Relaxed surfaces of HfCrAsO6 (P-31c)

Miller indices refer to the conventional cell with roughly a = 4.9 Å, c = 8.9 Å. A slab's termination, or an adsorbate's site, needn't be the most stable one. Unless it was free, the lattice is the bulk crystal's, which may come from another functional.

A (10-12) slab (8 As, 8 Cr, 8 Hf and 48 O atoms), relaxed in r2SCAN+U:
72
Lattice="4.9111 0 0 0 12.3693 0 0 0 26.6729" pbc="T T F"
O 3.881 0.199 7.495
O 1.61 6.498 7.569
O 0.866 3.806 7.811
O 3.331 10.101 7.96
Cr 0.117 5.497 8.176
O 1.685 0.991 8.344
As 2.634 11.691 8.306
O 4.033 7.28 8.395
O 1.012 10.997 8.603
Hf 2.285 2.989 8.76
O 3.266 4.87 8.831
Hf 4.831 9.123 8.834
Cr 0.042 0.356 9.102
As 2.475 6.555 9.067
O 1.738 8.231 9.485
O 4.201 2.098 9.584
O 0.943 5.754 9.889
O 3.288 11.875 9.935
O 1.514 3.051 10.602
O 4.12 9.291 10.671
O 3.215 6.68 10.797
O 0.778 0.607 10.976
As 4.887 2.24 11.237
Cr 2.441 8.433 11.277
O 4.118 3.901 11.494
O 1.502 10.151 11.58
Hf 4.883 5.84 11.72
Hf 2.432 12.042 11.836
O 3.388 1.532 12.003
O 0.767 7.779 12.064
Cr 2.456 3.243 12.303
As 0.004 9.414 12.362
O 4.175 11.08 12.582
O 1.708 5.031 12.665
O 0.773 2.409 12.897
O 3.391 8.662 13.015
O 3.975 5.962 13.658
O 1.682 12.215 13.776
O 0.748 9.593 14.008
O 3.191 3.544 14.091
As 2.451 5.21 14.311
Cr 0 11.381 14.37
O 1.689 6.845 14.609
O 3.978 0.722 14.67
Hf 0.023 2.582 14.837
Hf 2.483 8.784 14.953
O 0.953 4.473 15.093
O 3.249 10.723 15.179
As 2.48 0.014 15.436
Cr 0.014 6.191 15.396
O 1.677 1.647 15.697
O 4.152 7.944 15.876
O 3.247 5.333 16.002
O 0.942 11.573 16.071
O 4.079 2.749 16.738
O 1.513 8.87 16.784
O 3.166 0.157 17.089
O 0.718 6.393 17.188
Cr 2.413 1.899 17.571
As 4.892 8.069 17.606
Hf 2.535 5.501 17.839
O 4.101 9.754 17.842
Hf 0.17 11.635 17.913
O 1.444 3.627 18.07
O 0.77 1.263 18.329
O 3.334 7.344 18.278
As 4.732 2.933 18.367
Cr 2.338 9.127 18.497
O 4.036 4.523 18.713
O 1.59 10.818 18.862
O 0.846 8.126 19.104
O 3.485 2.056 19.178

A (11-24) slab (16 As, 16 Cr, 16 Hf and 96 O atoms), relaxed in r2SCAN+U:
144
Lattice="8.5062 0 0 0 13.3085 0 0 0 27.1162" pbc="T T F"
O 8.427 1.762 7.208
O 0.08 8.416 7.208
O 7.982 5.416 7.38
O 0.524 12.071 7.38
O 2.614 0.92 7.523
O 5.893 7.574 7.523
Cr 7.392 0.108 7.641
O 5.865 1.164 7.572
Cr 1.114 6.762 7.641
O 2.641 7.818 7.572
O 5.348 4.94 7.927
O 2.033 4.958 7.919
O 3.158 11.595 7.927
O 6.473 11.612 7.919
As 6.535 6.108 7.99
As 1.971 12.762 7.991
Hf 0.153 3.395 8.093
Hf 8.353 10.049 8.093
O 4.263 2.75 9.057
Hf 3.642 4.818 9.092
O 4.244 9.404 9.057
Hf 4.865 11.472 9.092
As 5.699 1.6 9.243
O 6.985 2.998 9.164
As 2.807 8.254 9.243
O 1.521 9.652 9.164
Cr 2.908 1.428 9.446
O 1.55 2.801 9.395
Cr 5.599 8.082 9.446
O 6.956 9.456 9.394
O 4.486 0.214 9.548
O 7.185 0.398 9.525
O 4.021 6.869 9.548
O 1.321 7.052 9.525
O 6.998 6.621 9.596
O 1.508 13.275 9.596
O 0.113 4.533 10.68
O 8.393 11.188 10.68
O 2.66 4.592 10.892
O 5.654 4.699 10.941
O 5.847 11.246 10.892
O 2.852 11.353 10.941
O 5.702 1.942 11.079
Cr 7.047 3.374 11.058
Hf 0.038 6.652 11.123
O 2.804 8.597 11.079
Cr 1.459 10.028 11.058
Hf 8.468 13.306 11.123
As 1.428 3.266 11.177
As 7.078 9.921 11.177
O 0.082 2.077 11.339
O 8.424 8.731 11.339
O 2.76 2.028 11.353
O 5.746 8.682 11.353
O 4.304 6.391 12.467
O 6.973 6.403 12.475
O 4.203 13.046 12.467
O 1.533 13.057 12.475
As 5.631 5.145 12.641
O 1.421 6.513 12.626
As 2.875 11.799 12.642
O 7.085 13.168 12.626
Hf 4.362 1.821 12.687
Hf 4.144 8.475 12.687
Cr 2.816 5.14 12.767
Cr 5.69 11.794 12.767
O 1.392 3.76 12.896
O 7.115 10.415 12.896
O 4.316 3.898 13.004
O 6.947 3.87 12.96
O 1.559 10.524 12.96
O 4.191 10.552 13.004
O 8.444 1.539 14.113
O 0.063 8.193 14.113
O 5.812 1.567 14.156
O 2.862 1.677 14.22
O 2.694 8.221 14.156
O 5.645 8.331 14.22
Cr 1.437 0.297 14.35
Cr 7.07 6.951 14.35
Hf 8.397 3.616 14.429
Hf 0.109 10.27 14.429
As 7.128 0.292 14.475
O 5.674 5.578 14.49
As 1.378 6.946 14.475
O 2.832 12.232 14.49
O 0.051 5.7 14.649
O 2.72 5.688 14.641
O 5.787 12.342 14.641
O 8.456 12.354 14.649
O 1.493 3.409 15.763
O 4.171 3.36 15.777
O 4.335 10.014 15.778
O 7.013 10.063 15.763
As 2.825 2.17 15.939
As 5.681 8.825 15.94
O 7.057 3.494 16.037
Hf 4.291 5.439 15.994
O 1.449 10.149 16.037
Hf 4.215 12.094 15.994
Cr 5.712 2.063 16.058
Cr 2.794 8.717 16.058
O 7.105 0.738 16.176
O 1.593 0.845 16.224
O 1.401 7.392 16.176
O 6.913 7.499 16.224
O 4.14 0.903 16.436
O 4.366 7.558 16.436
O 2.745 5.47 17.52
O 5.761 12.124 17.52
O 5.574 5.039 17.591
O 8.274 5.222 17.568
O 2.932 11.693 17.591
O 0.232 11.876 17.568
O 2.703 2.635 17.722
Cr 1.345 4.009 17.67
O 5.803 9.289 17.722
Cr 7.161 10.663 17.67
As 7.06 3.837 17.873
As 1.446 10.491 17.873
Hf 0.612 0.619 18.024
O 5.774 2.439 17.952
Hf 7.894 7.273 18.024
O 2.732 9.093 17.952
O 8.497 2.687 18.059
O 0.009 9.341 18.059
Hf 4.1 2.042 19.023
Hf 4.406 8.696 19.023
As 2.282 5.983 19.126
As 6.224 12.638 19.126
O 2.22 0.479 19.197
O 7.411 0.496 19.19
O 6.286 7.133 19.197
O 1.095 7.151 19.19
O 6.894 4.273 19.545
Cr 5.367 5.329 19.475
O 1.612 10.928 19.544
Cr 3.139 11.983 19.475
O 1.639 4.517 19.593
O 6.867 11.171 19.593
O 4.777 0.02 19.736
O 3.729 6.675 19.736
O 4.333 3.674 19.909
O 4.173 10.329 19.909

A (11-20) slab (12 As, 12 Cr, 12 Hf and 72 O atoms), relaxed in r2SCAN+U:
108
Lattice="8.5062 0 0 0 8.9802 0 0 0 29.1502" pbc="T T F"
O 0.163 1.515 7.494
O 8.343 6.005 7.494
O 5.722 1.172 7.614
O 2.784 5.663 7.614
O 2.714 1.027 7.686
O 5.792 5.517 7.686
Cr 7.111 2.206 8.41
Cr 1.396 6.696 8.41
Hf 4.366 0.191 8.509
As 1.479 1.982 8.472
Hf 4.14 4.681 8.509
As 7.027 6.472 8.472
O 2.72 3.151 9.088
O 5.786 7.641 9.088
O 0.116 3.291 9.181
O 8.39 7.781 9.181
O 5.693 3.249 9.356
O 2.814 7.739 9.356
O 1.43 1.155 10.025
O 7.077 5.645 10.025
O 6.989 1.233 10.079
O 1.517 5.723 10.079
O 4.353 1.209 10.211
O 4.153 5.699 10.211
Cr 2.841 2.236 10.901
As 5.7 2.307 10.873
Hf 0.061 4.416 10.866
Cr 5.665 6.726 10.901
As 2.806 6.798 10.873
Hf 8.445 8.906 10.866
O 4.334 3.289 11.617
O 4.172 7.779 11.617
O 6.993 3.288 11.68
O 1.514 7.778 11.68
O 1.472 3.257 11.837
O 7.035 7.747 11.837
O 5.711 1.239 12.39
O 2.795 5.729 12.39
O 0.091 1.217 12.612
O 2.741 1.219 12.571
O 5.765 5.709 12.571
O 8.415 5.707 12.612
Hf 4.288 0.01 13.348
Cr 7.097 2.251 13.344
Hf 4.218 4.5 13.348
Cr 1.409 6.741 13.344
As 1.415 2.211 13.36
As 7.091 6.701 13.36
O 0.102 3.268 14.092
O 2.717 3.263 14.131
O 5.789 7.753 14.131
O 8.404 7.759 14.092
O 5.69 3.289 14.268
O 2.816 7.779 14.268
O 1.437 1.202 14.882
O 7.069 5.692 14.882
O 6.97 1.227 15.019
O 1.536 5.717 15.019
O 4.355 1.222 15.058
O 4.151 5.712 15.058
Cr 2.844 2.239 15.806
As 5.668 2.279 15.791
Hf 0.035 4.48 15.802
Cr 5.662 6.729 15.806
As 2.838 6.769 15.791
Hf 8.471 8.97 15.802
O 4.345 3.273 16.538
O 4.162 7.763 16.538
O 6.995 3.271 16.579
O 1.512 7.761 16.579
O 1.458 3.251 16.76
O 7.048 7.741 16.76
O 5.725 1.233 17.313
O 2.781 5.723 17.313
O 0.081 1.201 17.533
O 2.739 1.202 17.47
O 5.767 5.692 17.47
O 8.425 5.691 17.533
Cr 7.094 2.254 18.249
Cr 1.412 6.744 18.249
Hf 4.314 0.074 18.284
As 1.447 2.183 18.277
Hf 4.192 4.564 18.284
As 7.059 6.673 18.277
O 0.1 3.282 18.939
O 8.406 7.772 18.939
O 2.736 3.257 19.071
O 5.683 3.335 19.126
O 5.77 7.747 19.071
O 2.823 7.825 19.126
O 1.44 1.241 19.794
O 7.067 5.731 19.794
O 4.369 1.199 19.97
O 4.137 5.689 19.97
O 6.973 1.339 20.063
O 1.533 5.829 20.063
Hf 0.113 4.299 20.641
Hf 8.393 8.789 20.641
Cr 2.857 2.284 20.74
As 5.732 2.508 20.679
Cr 5.649 6.774 20.74
As 2.774 6.998 20.679
O 1.469 3.317 21.536
O 6.967 3.463 21.464
O 7.037 7.808 21.536
O 1.539 7.953 21.464
O 4.416 2.975 21.656
O 4.09 7.465 21.656

A (10-13) slab (20 As, 20 Cr, 20 Hf and 120 O atoms), relaxed in r2SCAN+U:
180
Lattice="9.8221 0 0 -2.4555 15.6026 0 0 0 28.3815" pbc="T T F"
O -0.97 11.747 7.158
O 4.027 11.62 7.49
O 1.531 10.943 7.771
O 6.519 10.777 7.851
Cr 7.384 12.476 8.144
O -1.664 14.227 8.23
O 3.341 14.239 8.221
Cr 2.578 12.542 8.253
As -0.113 11.265 8.508
O 3.871 2.073 8.68
O 8.791 2.071 8.688
As 5.111 11.069 8.709
O -0.16 9.522 8.808
O 4.279 9.389 8.857
O 0.725 12.911 8.96
O 5.69 12.893 9.062
Hf 2.283 9.704 9.171
O 1.659 1.186 9.333
O 6.584 1.162 9.344
Hf -0.215 14.74 9.303
Hf 4.788 14.718 9.349
As 2.617 2.774 9.645
As 7.519 2.752 9.641
O 3.306 4.397 9.62
O 8.192 4.388 9.61
O -1.502 11.716 9.704
O 3.135 11.564 9.841
O 1.613 7.914 9.921
O 6.498 7.862 9.951
O 0.992 3.408 10.107
O 5.899 3.384 10.097
Cr 0.028 1.618 10.233
Cr 4.933 1.597 10.216
O 1.731 15.397 10.33
O 6.654 15.419 10.336
O 5.703 10.63 10.467
O -0.924 7.016 10.623
O 3.97 7.013 10.64
Cr -0.022 8.798 10.638
Cr 4.975 8.754 10.604
Hf -0.142 5.125 10.692
Hf 4.829 5.143 10.677
O 1.001 10.458 10.692
O -0.949 14.246 11.107
O 3.955 14.216 11.105
O 3.269 2.257 11.205
O 8.184 2.27 11.21
O 3.192 9.278 11.378
O 1.704 5.884 11.49
O 6.634 5.852 11.543
As 2.427 7.567 11.527
As 7.316 7.579 11.45
O 8.107 9.294 11.489
Hf 7.368 11.237 11.513
Hf 2.432 11.35 11.778
O 1.652 13.241 11.815
O 6.589 13.221 11.799
As 2.43 14.917 11.904
As 7.347 14.895 11.904
O 0.777 0.953 12.001
O 5.692 0.952 11.989
O 0.915 8.189 12.348
O 4.123 4.605 12.444
O 5.815 8.222 12.356
O 9.008 4.613 12.48
O -0.716 11.861 12.69
O 4.216 11.874 12.717
Cr -0.009 13.704 12.733
Cr 4.929 13.705 12.725
O 0.932 15.439 12.81
O 5.846 15.434 12.801
Hf 2.424 1.678 13.028
Hf 7.345 1.678 13.032
O 3.197 7.133 13.122
O 8.106 7.144 13.107
O 1.478 3.573 13.182
O 6.417 3.578 13.192
Cr 2.429 5.296 13.204
Cr 7.346 5.326 13.261
O 6.451 10.759 13.466
O -1.678 14.395 13.495
O 3.235 14.386 13.484
O 1.526 10.752 13.556
O 4.174 2.468 13.963
O 9.069 2.462 13.964
As -0.036 4.139 14.099
As 4.926 4.132 14.085
O 0.778 5.784 14.147
O 5.672 5.797 14.142
Hf -0.03 7.742 14.191
Hf 4.941 7.763 14.19
O -0.761 9.709 14.239
O 4.133 9.722 14.235
As -0.015 11.373 14.297
As 4.947 11.366 14.282
O 0.737 13.038 14.419
O 5.664 13.043 14.417
O 3.385 4.753 14.825
O 1.676 1.12 14.898
O 6.589 1.111 14.886
O 8.283 4.747 14.916
Cr 7.387 10.18 15.121
Cr 2.482 10.209 15.178
O -1.506 11.928 15.19
O 3.433 11.933 15.2
O 1.714 8.373 15.259
O 6.627 8.361 15.274
Hf 7.388 13.827 15.349
Hf 2.487 13.827 15.354
O 3.979 0.067 15.571
O 8.887 0.071 15.58
Cr 4.92 1.801 15.649
Cr -0.018 1.801 15.657
O 0.695 3.632 15.664
O 5.627 3.645 15.691
O 0.788 10.9 15.937
O 5.725 10.893 15.902
O -0.904 7.284 16.025
O 3.996 7.316 16.033
O -0.781 14.553 16.393
O 4.134 14.553 16.38
As 2.481 0.588 16.478
As 7.386 0.611 16.478
O 3.26 2.265 16.566
O 8.145 2.285 16.582
Hf 2.479 4.155 16.603
O 8.099 9.653 16.838
Hf 7.365 4.268 16.868
O 6.626 6.211 16.893
As 2.484 7.939 16.855
As 7.417 7.927 16.931
O 3.207 9.621 16.892
O 1.72 6.227 17.003
O 1.642 13.248 17.177
O 6.549 13.236 17.172
O 0.956 1.29 17.277
O 5.86 1.26 17.274
O 3.91 5.047 17.689
Cr 4.933 6.707 17.743
O 0.941 8.492 17.742
Hf 0.082 10.363 17.704
Hf 5.053 10.381 17.689
Cr -0.064 6.752 17.778
O 5.835 8.49 17.758
O 9.03 4.876 17.915
O 8.079 0.086 18.045
O 3.18 0.108 18.052
Cr 4.883 13.887 18.148
Cr -0.022 13.908 18.166
O -0.988 12.121 18.285
O 3.919 12.098 18.274
O 8.236 7.644 18.431
O 1.777 3.941 18.541
O 3.298 7.591 18.461
O 6.413 3.789 18.678
As 2.295 12.732 18.737
As 7.214 12.754 18.74
O 1.605 11.109 18.762
O 6.541 11.118 18.771
Hf 0.123 0.787 19.032
O -1.673 14.343 19.038
O 3.252 14.32 19.048
Hf 5.126 0.765 19.079
Hf 2.628 5.801 19.21
O 9.043 2.613 19.32
O 4.186 2.594 19.421
O 0.632 6.116 19.525
O 5.071 5.984 19.574
As -0.2 4.437 19.672
O 1.04 13.433 19.702
O 5.942 13.435 19.694
As 5.024 4.241 19.874
Cr 2.333 2.964 20.128
O 1.57 1.267 20.161
O 6.575 1.279 20.152
Cr 7.349 3.03 20.237
O 8.215 4.729 20.53
O 3.38 4.563 20.61
O 0.884 3.886 20.891
O 5.881 3.759 21.223
